Relaxed structures from a DFT study of self-trapped holes (a peroxide at charge +2) in amorphous In-Ga oxide (In:Ga = 1:1)

They can include metastable forms and reference structures, such as a clean host or a free molecule. Learned potentials proposed many of the starting structures, and made any amorphous part.

A periodic cell (Ga36In36O108, charge +2), relaxed in r2SCAN:
180
Lattice="13.2648 0 0 0 13.2648 0 0 0 13.2648" pbc="T T T"
In 3.812 0.225 0.071
O 8.085 4.781 0.274
Ga 6.952 3.277 0.376
In 3.292 3.37 0.359
O 1.148 3.72 0.525
O 7.681 11.956 0.693
In 12.71 2.429 0.844
Ga 7.012 6.212 0.764
In 7.513 9.743 0.814
O 8.123 1.97 0.909
O 11.868 8.328 0.88
O 9.592 9.873 0.891
O 8.07 7.707 0.951
O 5.318 3.232 1.149
O 2.849 1.479 1.44
O 3.315 5.213 1.414
In 4.181 10.028 1.352
Ga 10.478 11.459 1.363
O 4.507 12.065 1.389
O 10.48 5.672 1.514
O 4.105 7.997 1.534
In 0.586 8.453 1.495
O 10.622 2.6 1.555
O 1.901 10.141 1.644
In 0.824 12.104 1.586
In 10.057 7.851 1.898
Ga 6.289 12.202 1.896
O 13.172 0.755 2.008
O 9.955 13.013 2.216
O 12.157 11.382 2.287
Ga 10.951 4.185 2.451
In 1.436 4.836 2.452
O 6.393 5.792 2.478
O 0.617 6.692 2.531
O 6.561 10.474 2.559
O 6.512 0.487 2.802
In 8.469 1.16 2.768
O 12.749 3.82 2.826
In 4.874 4.229 2.93
Ga 2.524 1.664 3.21
In 11.589 0.349 3.333
O 2.823 3.467 3.343
O 10.464 9.522 3.322
O 1.621 12.145 3.541
In 4.235 7.572 3.55
O 4.162 9.847 3.584
O 0.194 9.176 3.681
O 8.986 7.386 3.766
Ga 7.228 6.675 3.853
In 2.136 10.107 3.902
Ga 12.055 10.343 3.893
O 10.132 4.252 4.131
O 9.062 3.238 4.201
O 5.983 2.97 4.325
O 4.249 5.607 4.351
O 6.114 8 4.373
O 3.564 0.87 4.474
In 5.586 0.906 4.642
O 1.045 1.594 4.582
In 0.371 7.133 4.57
O 2.436 7.884 4.613
In 6.036 10.148 4.6
O 11.395 1.869 4.748
O 8.843 0.564 4.768
O 1.122 5.104 4.767
Ga 9.589 9.093 4.85
O 12.342 12.149 4.829
In 13.001 3.281 4.874
Ga 0.748 12.994 4.889
O 7.637 5.479 5.214
O 6.144 12.241 5.225
In 9.733 6.031 5.33
O 11.709 6.793 5.28
O 8.171 10.163 5.407
Ga 2.869 5.147 5.472
Ga 9.644 2.03 5.593
Ga 6.89 3.858 5.653
O 11.411 9.784 5.686
O 2.217 10.088 5.982
In 8.052 12.245 6.048
In 2.656 1.553 6.284
O 9.51 7.974 6.396
O 7.856 2.526 6.525
Ga 2.558 8.278 6.501
O 1.626 13.007 6.491
O 2.618 3.651 6.561
O 5.849 9.43 6.709
O 3.344 6.49 6.764
O 0.789 7.696 6.845
O 4.66 1.512 6.919
O 12.819 3.844 6.935
In 11.66 11.415 6.93
O 5.661 4.348 7.038
In 11.623 8.036 7.017
O 9.846 5.117 7.197
Ga 2.14 11.391 7.216
O 9.755 12.354 7.193
In 7.759 8.81 7.255
O 12.099 0.098 7.408
O 10.297 2.304 7.355
In 5.21 6.331 7.595
O 3.877 11.692 7.713
Ga 1.208 3.718 7.821
Ga 11.14 3.928 7.786
O 7.179 6.846 7.847
O 6.939 12.28 7.939
Ga 4.962 2.999 8.042
Ga 4.806 10.129 7.989
O 3.441 8.85 8.086
O 0.528 11.204 8.106
Ga 10.481 0.608 8.264
O 1.458 1.946 8.267
In 5.188 13.235 8.283
Ga 8.044 2.342 8.371
Ga 8.555 5.721 8.469
O 12.275 6.741 8.506
Ga 0.831 6.781 8.471
O 11.471 9.692 8.476
O 8.363 10.099 8.707
In 0.17 0.136 8.899
O 1.693 5.187 8.86
O 6.295 2.079 8.988
O 8.782 0.799 9.068
O 8.35 3.992 9.223
O 9.554 7.019 9.338
Ga 8.248 12.108 9.252
O 3.801 3.408 9.444
O 11.361 4.22 9.56
O 4.759 6.063 9.64
Ga 9.961 9.94 9.56
In 0.011 9.965 9.719
O 11.585 1.029 9.812
O 1.379 7.957 9.807
O 5.03 10.156 9.831
O 4.184 0.614 9.898
O 10.013 11.776 9.886
Ga 3.24 5.085 10.041
In 3.241 9.023 10.21
O 1.625 0.057 10.279
In 2.434 1.92 10.275
In 11.363 6.227 10.277
O 12.794 11.816 10.722
O 7.516 5.924 10.809
O 1.811 10.345 10.872
O 7.305 11.675 10.896
In 5.474 1.777 10.987
In 11.78 2.788 10.985
O 0.68 2.981 10.984
Ga 8.684 7.456 10.977
O 6.992 8.345 10.986
Ga 8.063 4.19 11.09
Ga 5.787 6.857 11.124
O 13.243 5.952 11.233
O 12.451 8.679 11.18
O 9.637 9.104 11.159
Ga 6.307 10.08 11.153
In 11.003 12.858 11.41
Ga 0.646 7.61 11.543
O 4.153 7.808 11.525
Ga 1.26 11.991 11.452
O 6.72 3.17 11.791
O 2.658 5.013 11.797
O 9.621 3.451 11.931
O 10.082 6.446 11.941
O 9.105 0.444 12.107
O 3.591 2.011 12.094
Ga 0.718 4.486 12.083
Ga 7.5 12.84 12.374
O 5.844 0.402 12.517
O 11.53 1.377 12.603
In 11.099 9.449 12.582
O 12.012 4.124 12.751
O 5.611 6.127 12.849
O 5.771 10.01 12.942
O 11.3 11.506 12.971
Ga 9.712 1.895 13.148
Ga 10.217 4.973 13.052
O 1.6 7.7 13.054
O 1.875 12.508 13.083
In 3.542 6.73 13.226

A periodic cell (Ga36In36O108, charge +2), relaxed in HSE06:
180
Lattice="13.2648 0 0 0 13.2648 0 0 0 13.2648" pbc="T T T"
In 3.798 0.213 0.058
O 8.066 4.78 0.293
In 3.282 3.338 0.403
Ga 6.961 3.272 0.405
O 1.138 3.707 0.512
O 7.659 11.966 0.713
In 12.713 2.423 0.823
Ga 7.008 6.212 0.783
In 7.513 9.738 0.846
O 8.15 1.979 0.948
O 11.849 8.333 0.889
O 9.585 9.869 0.898
O 8.067 7.708 0.988
O 5.322 3.24 1.169
O 4.477 12.023 1.343
O 2.862 1.447 1.448
O 3.291 5.202 1.379
In 4.146 10.001 1.356
Ga 10.506 11.433 1.361
O 10.659 2.616 1.522
O 10.491 5.661 1.504
O 4.072 7.985 1.548
In 0.57 8.441 1.493
In 0.839 12.088 1.59
O 1.885 10.118 1.651
In 10.051 7.845 1.907
Ga 6.236 12.171 1.88
O 13.16 0.734 1.971
O 9.981 12.968 2.247
O 12.184 11.344 2.261
In 1.43 4.843 2.439
Ga 10.957 4.18 2.455
O 6.393 5.796 2.498
O 0.619 6.695 2.54
O 6.555 10.471 2.572
In 8.431 1.025 2.734
O 6.462 0.455 2.786
O 12.757 3.823 2.829
In 4.883 4.229 2.939
Ga 2.536 1.668 3.213
In 11.612 0.36 3.319
O 2.824 3.467 3.281
O 10.472 9.513 3.328
O 1.637 12.128 3.533
In 4.232 7.574 3.559
O 4.159 9.846 3.584
O 0.202 9.171 3.697
O 8.989 7.387 3.779
Ga 7.228 6.679 3.871
In 2.136 10.093 3.914
Ga 12.064 10.338 3.887
O 10.156 4.275 4.141
O 9.103 3.292 4.225
O 5.973 2.968 4.347
O 4.221 5.605 4.322
O 6.105 8.004 4.373
O 3.575 0.902 4.49
In 5.59 0.905 4.636
O 1.049 1.587 4.559
In 0.376 7.127 4.574
O 2.44 7.882 4.625
In 6.033 10.15 4.607
O 11.395 1.866 4.716
O 8.791 0.585 4.755
O 1.129 5.106 4.756
O 12.359 12.159 4.798
In 13.009 3.268 4.857
Ga 9.589 9.104 4.853
Ga 0.769 12.988 4.872
O 7.644 5.483 5.225
O 6.155 12.252 5.224
In 9.747 6.044 5.332
O 11.715 6.827 5.294
O 8.173 10.171 5.405
Ga 2.866 5.162 5.474
Ga 9.638 2.035 5.562
Ga 6.899 3.859 5.661
O 11.412 9.807 5.687
O 2.24 10.085 5.99
In 8.045 12.246 6.061
In 2.658 1.555 6.295
O 9.514 7.989 6.398
O 7.863 2.538 6.54
O 2.602 3.648 6.535
Ga 2.565 8.272 6.511
O 1.651 13.003 6.464
O 5.872 9.466 6.72
O 3.381 6.492 6.752
O 12.821 3.836 6.906
O 0.803 7.688 6.853
In 11.653 11.429 6.918
O 4.643 1.505 6.955
In 11.626 8.061 7.016
O 5.665 4.336 7.053
O 9.853 5.11 7.185
Ga 2.147 11.395 7.214
O 9.762 12.378 7.162
O 10.318 2.289 7.312
In 7.761 8.809 7.258
O 12.109 0.081 7.427
In 5.216 6.302 7.624
O 3.879 11.683 7.738
Ga 1.207 3.72 7.803
Ga 11.143 3.907 7.754
O 7.177 6.843 7.839
Ga 4.805 10.118 8.002
O 6.94 12.318 7.954
Ga 4.964 2.99 8.06
O 3.453 8.836 8.096
O 0.547 11.22 8.115
Ga 10.481 0.617 8.248
O 1.457 1.951 8.259
In 5.171 13.229 8.302
Ga 8.027 2.345 8.383
Ga 8.554 5.705 8.444
Ga 0.82 6.796 8.485
O 12.266 6.791 8.523
O 11.48 9.719 8.472
O 8.379 10.109 8.685
O 1.683 5.197 8.834
In 0.162 0.134 8.921
O 6.29 2.091 9.018
O 8.79 0.81 9.059
O 8.342 3.997 9.233
O 9.544 6.979 9.335
Ga 8.24 12.12 9.266
O 3.782 3.423 9.433
O 11.373 4.191 9.529
Ga 9.966 9.955 9.553
O 4.748 6.072 9.653
In 0.015 9.997 9.724
O 11.58 1.03 9.807
O 1.38 7.962 9.819
O 5.033 10.143 9.842
O 4.188 0.64 9.908
O 10.001 11.786 9.891
Ga 3.221 5.098 10.031
In 11.347 6.177 10.249
In 3.239 9.023 10.213
O 1.615 0.093 10.294
In 2.439 1.939 10.272
O 12.803 11.847 10.721
O 7.5 5.923 10.841
O 1.832 10.377 10.834
O 7.306 11.669 10.907
In 5.47 1.782 11.012
In 11.803 2.781 10.968
O 0.686 2.993 10.964
Ga 8.684 7.44 10.961
O 6.998 8.343 10.981
Ga 8.052 4.195 11.106
Ga 5.782 6.868 11.143
O 9.664 9.076 11.13
O 13.215 5.966 11.229
O 12.496 8.757 11.216
Ga 6.307 10.07 11.167
Ga 1.272 12.004 11.444
In 10.993 12.865 11.409
Ga 0.632 7.616 11.542
O 4.143 7.816 11.532
O 6.735 3.146 11.816
O 2.627 5.043 11.772
O 9.613 3.466 11.944
O 10.089 6.427 11.915
O 9.099 0.445 12.131
O 3.586 2.02 12.107
Ga 0.721 4.495 12.066
Ga 7.495 12.833 12.385
O 5.829 0.384 12.512
O 11.527 1.385 12.581
In 11.085 9.436 12.58
O 12.022 4.118 12.714
O 5.605 6.164 12.871
O 11.265 11.492 12.947
Ga 10.249 4.973 13.042
O 5.796 9.993 12.959
Ga 9.715 1.913 13.144
O 1.581 7.693 13.057
O 1.874 12.489 13.084
In 3.527 6.73 13.223

A periodic cell (Ga36In36O108, charge +1, net moment 1 μB), relaxed in r2SCAN:
180
Lattice="13.2648 0 0 0 13.2648 0 0 0 13.2648" pbc="T T T"
In 3.818 0.239 0.08
In 3.291 3.377 0.343
O 8.083 4.758 0.305
Ga 6.955 3.251 0.369
O 1.165 3.724 0.482
O 7.678 11.934 0.675
Ga 7.014 6.194 0.778
In 7.509 9.722 0.81
O 8.092 1.912 0.875
In 12.69 2.468 0.865
O 8.076 7.692 0.95
O 11.873 8.322 0.892
O 9.588 9.867 0.904
O 5.315 3.236 1.137
In 4.178 10.034 1.35
O 2.848 1.494 1.444
O 3.311 5.214 1.413
Ga 10.443 11.471 1.352
O 4.518 12.067 1.385
O 10.591 2.693 1.519
O 4.092 8.004 1.539
In 0.592 8.458 1.504
O 10.461 5.652 1.569
O 1.897 10.157 1.64
In 0.816 12.112 1.579
In 10.065 7.829 1.914
Ga 6.304 12.194 1.894
O 13.16 0.742 1.975
O 9.928 13.046 2.162
O 12.117 11.408 2.308
In 1.423 4.828 2.449
O 6.382 5.803 2.493
O 0.636 6.702 2.538
Ga 10.939 4.193 2.58
O 6.568 10.464 2.558
O 12.813 3.744 2.716
O 6.509 0.469 2.814
In 8.457 1.186 2.794
In 4.862 4.23 2.92
Ga 2.477 1.688 3.211
In 11.585 0.278 3.299
O 10.469 9.499 3.333
O 2.825 3.482 3.352
O 1.604 12.16 3.541
In 4.242 7.573 3.554
O 4.166 9.851 3.583
O 0.204 9.202 3.678
O 9.002 7.362 3.775
Ga 7.248 6.658 3.873
In 2.14 10.13 3.912
Ga 12.046 10.34 3.913
O 8.827 2.968 4.008
O 5.93 2.956 4.328
O 4.242 5.611 4.345
O 10.786 4.356 4.397
O 6.125 7.986 4.388
O 3.529 0.874 4.46
In 5.553 0.879 4.637
O 1.001 1.632 4.584
In 0.384 7.152 4.579
O 2.442 7.904 4.619
In 6.043 10.141 4.603
O 11.356 1.761 4.708
O 8.856 0.443 4.809
In 12.815 3.337 4.832
O 1.099 5.117 4.766
O 12.355 12.126 4.847
Ga 9.605 9.064 4.869
Ga 0.729 13.029 4.886
O 7.707 5.426 5.18
In 9.833 5.98 5.286
O 11.728 6.963 5.287
O 6.114 12.223 5.251
O 8.175 10.144 5.411
Ga 9.611 2.026 5.499
Ga 2.85 5.151 5.454
Ga 6.892 3.843 5.618
O 11.376 9.812 5.706
O 2.234 10.099 5.992
In 8.048 12.219 6.068
In 2.624 1.586 6.258
O 9.501 7.949 6.409
O 7.852 2.521 6.496
Ga 2.567 8.283 6.512
O 1.62 13.024 6.486
O 2.639 3.675 6.574
O 3.35 6.494 6.75
O 5.853 9.433 6.714
O 4.636 1.511 6.9
O 12.807 3.846 6.929
O 0.807 7.714 6.876
In 11.649 11.432 6.943
O 5.674 4.35 7.017
In 11.603 8.062 7.059
O 9.871 5.153 7.208
Ga 2.131 11.411 7.214
O 10.278 2.309 7.294
In 7.762 8.803 7.255
O 9.732 12.317 7.287
O 12.09 0.123 7.388
In 5.207 6.327 7.588
O 3.868 11.693 7.731
Ga 1.194 3.737 7.796
Ga 11.126 3.917 7.764
O 7.174 6.841 7.843
Ga 4.952 3.004 8.01
Ga 4.809 10.134 7.993
O 6.935 12.273 7.951
O 3.459 8.84 8.094
O 0.515 11.224 8.103
Ga 10.472 0.64 8.236
O 1.454 1.965 8.251
Ga 8.039 2.352 8.342
In 5.185 13.244 8.263
Ga 8.567 5.731 8.442
Ga 0.828 6.796 8.491
O 12.273 6.767 8.544
O 11.468 9.704 8.505
O 8.359 10.08 8.723
In 0.164 0.168 8.879
O 1.692 5.197 8.852
O 6.287 2.08 8.957
O 8.782 0.821 9.064
O 8.337 4.002 9.204
Ga 8.272 12.111 9.239
O 3.811 3.417 9.431
O 9.548 7.005 9.364
O 11.348 4.197 9.546
O 4.765 6.072 9.637
Ga 9.951 9.926 9.589
In 0.015 9.988 9.728
O 11.577 1.033 9.799
O 1.387 7.971 9.824
O 5.038 10.152 9.834
O 4.181 0.624 9.881
O 10.002 11.752 9.94
Ga 3.243 5.094 10.027
In 3.249 9.027 10.215
O 1.619 0.08 10.26
In 2.437 1.939 10.259
In 11.349 6.183 10.291
O 12.803 11.836 10.734
O 7.51 5.916 10.844
O 1.834 10.379 10.846
O 0.677 2.993 10.947
O 7.306 11.678 10.889
In 5.476 1.778 10.969
In 11.773 2.783 10.988
Ga 8.687 7.431 11.009
O 6.999 8.341 11.001
Ga 8.07 4.18 11.075
Ga 5.79 6.856 11.135
O 13.247 5.964 11.224
O 12.476 8.723 11.211
O 9.643 9.076 11.184
Ga 6.32 10.081 11.151
Ga 1.274 12.017 11.442
In 11.008 12.865 11.416
O 4.154 7.806 11.529
Ga 0.644 7.62 11.551
O 6.714 3.174 11.777
O 2.665 5.023 11.78
O 9.613 3.446 11.93
O 10.083 6.41 11.967
O 9.108 0.441 12.094
O 3.593 2.012 12.082
Ga 0.718 4.487 12.062
Ga 7.504 12.844 12.367
O 5.84 0.4 12.501
O 11.522 1.383 12.612
In 11.101 9.449 12.601
O 12.017 4.134 12.721
O 5.61 6.133 12.863
O 5.768 10 12.94
O 11.299 11.506 12.979
Ga 10.214 4.937 13.105
O 1.603 7.71 13.058
O 1.888 12.512 13.078
Ga 9.7 1.891 13.159
In 3.54 6.731 13.23

A periodic cell (Ga36In36O108, charge +1, net moment 1 μB), relaxed in HSE06:
180
Lattice="13.2648 0 0 0 13.2648 0 0 0 13.2648" pbc="T T T"
In 3.808 0.228 0.074
O 8.073 4.76 0.321
In 3.281 3.346 0.384
Ga 6.965 3.251 0.387
O 1.159 3.711 0.464
O 7.658 11.936 0.687
Ga 7.016 6.196 0.796
In 7.509 9.718 0.841
O 8.109 1.916 0.895
In 12.689 2.469 0.85
O 11.862 8.343 0.902
O 9.581 9.866 0.909
O 8.073 7.696 0.991
O 5.321 3.245 1.151
O 4.5 12.033 1.35
O 3.294 5.204 1.382
In 4.156 10.012 1.36
Ga 10.461 11.454 1.355
O 2.86 1.466 1.455
O 10.612 2.739 1.486
O 10.483 5.669 1.544
In 0.583 8.448 1.502
O 4.064 7.995 1.555
O 1.886 10.139 1.648
In 0.829 12.099 1.585
O 13.147 0.725 1.941
In 10.064 7.832 1.92
Ga 6.268 12.169 1.883
O 9.944 13.012 2.196
O 12.134 11.39 2.297
In 1.428 4.838 2.438
O 6.389 5.798 2.511
O 0.636 6.705 2.544
Ga 10.98 4.225 2.562
O 6.561 10.461 2.571
O 12.841 3.736 2.7
O 6.476 0.443 2.805
In 8.432 1.092 2.777
In 4.875 4.225 2.929
Ga 2.479 1.695 3.216
In 11.611 0.276 3.287
O 2.83 3.481 3.297
O 10.476 9.487 3.342
O 1.617 12.144 3.535
In 4.242 7.573 3.563
O 4.164 9.847 3.587
O 0.213 9.202 3.69
O 9.014 7.353 3.789
Ga 7.257 6.654 3.889
In 2.142 10.117 3.922
Ga 12.052 10.335 3.91
O 8.783 2.903 3.959
O 4.221 5.607 4.319
O 5.924 2.946 4.353
O 10.837 4.388 4.37
O 6.123 7.982 4.384
O 3.532 0.904 4.475
In 5.549 0.865 4.628
O 0.994 1.626 4.564
In 0.39 7.151 4.581
O 2.448 7.902 4.629
In 6.041 10.136 4.61
O 11.319 1.768 4.662
O 8.792 0.437 4.823
In 12.791 3.342 4.811
O 1.109 5.126 4.753
O 12.37 12.14 4.827
Ga 9.61 9.063 4.875
Ga 0.752 13.024 4.874
O 7.726 5.405 5.173
In 9.871 5.975 5.274
O 11.743 6.999 5.305
O 6.114 12.22 5.252
O 8.177 10.141 5.41
Ga 9.594 1.994 5.492
Ga 2.848 5.166 5.456
Ga 6.871 3.851 5.64
O 11.379 9.834 5.708
O 2.253 10.097 5.999
In 8.036 12.201 6.086
In 2.622 1.59 6.269
O 9.51 7.957 6.415
O 7.875 2.555 6.502
Ga 2.574 8.277 6.521
O 1.646 13.019 6.464
O 2.623 3.674 6.552
O 3.387 6.498 6.737
O 5.875 9.458 6.727
O 4.618 1.505 6.933
O 12.808 3.831 6.905
O 0.825 7.706 6.887
In 11.643 11.443 6.936
O 5.663 4.341 7.038
In 11.604 8.085 7.064
O 9.884 5.139 7.189
Ga 2.139 11.412 7.214
O 10.297 2.284 7.266
In 7.769 8.797 7.257
O 9.737 12.326 7.271
O 12.098 0.104 7.413
In 5.21 6.308 7.621
Ga 11.128 3.89 7.738
Ga 1.19 3.737 7.781
O 7.175 6.832 7.822
O 3.871 11.68 7.755
Ga 4.946 2.992 8.034
Ga 4.811 10.121 8.006
O 6.931 12.301 7.967
O 3.472 8.827 8.104
O 0.535 11.239 8.115
Ga 10.47 0.634 8.235
O 1.452 1.968 8.246
Ga 8.027 2.354 8.349
In 5.167 13.237 8.277
Ga 8.572 5.715 8.408
Ga 0.819 6.81 8.506
O 11.48 9.728 8.505
O 12.267 6.813 8.564
O 8.374 10.084 8.705
O 1.682 5.205 8.83
In 0.157 0.166 8.905
O 6.286 2.092 8.979
O 8.782 0.828 9.055
O 8.333 4.007 9.204
Ga 8.261 12.116 9.255
O 3.791 3.432 9.427
O 9.54 6.966 9.354
O 11.36 4.169 9.519
Ga 9.957 9.943 9.583
O 4.753 6.079 9.652
In 0.021 10.018 9.738
O 11.571 1.031 9.802
O 1.39 7.974 9.838
O 5.042 10.137 9.846
O 4.186 0.654 9.884
O 9.989 11.762 9.948
Ga 3.224 5.106 10.02
In 3.247 9.027 10.219
O 1.612 0.111 10.278
In 2.439 1.954 10.259
In 11.336 6.138 10.266
O 12.811 11.864 10.737
O 1.855 10.408 10.814
O 0.681 3.006 10.928
O 7.494 5.915 10.865
O 7.304 11.669 10.902
In 5.472 1.782 10.992
In 11.793 2.778 10.978
Ga 8.689 7.416 10.986
O 7.007 8.339 10.999
Ga 8.059 4.186 11.079
O 13.222 5.976 11.223
Ga 5.787 6.866 11.155
O 12.523 8.797 11.25
O 9.675 9.048 11.156
Ga 6.317 10.071 11.168
Ga 1.286 12.028 11.438
In 10.998 12.871 11.421
O 4.147 7.813 11.536
Ga 0.632 7.624 11.553
O 6.724 3.159 11.793
O 2.637 5.051 11.759
O 9.602 3.458 11.931
O 10.084 6.388 11.938
Ga 0.724 4.495 12.047
O 9.102 0.441 12.11
O 3.59 2.018 12.096
Ga 7.5 12.838 12.377
O 5.828 0.385 12.495
O 11.515 1.392 12.598
In 11.091 9.445 12.601
O 12.022 4.128 12.69
O 5.609 6.168 12.886
O 5.786 9.979 12.959
O 11.266 11.497 12.963
Ga 9.698 1.911 13.149
Ga 10.231 4.935 13.093
O 1.59 7.701 13.062
O 1.891 12.494 13.083
In 3.531 6.733 13.23
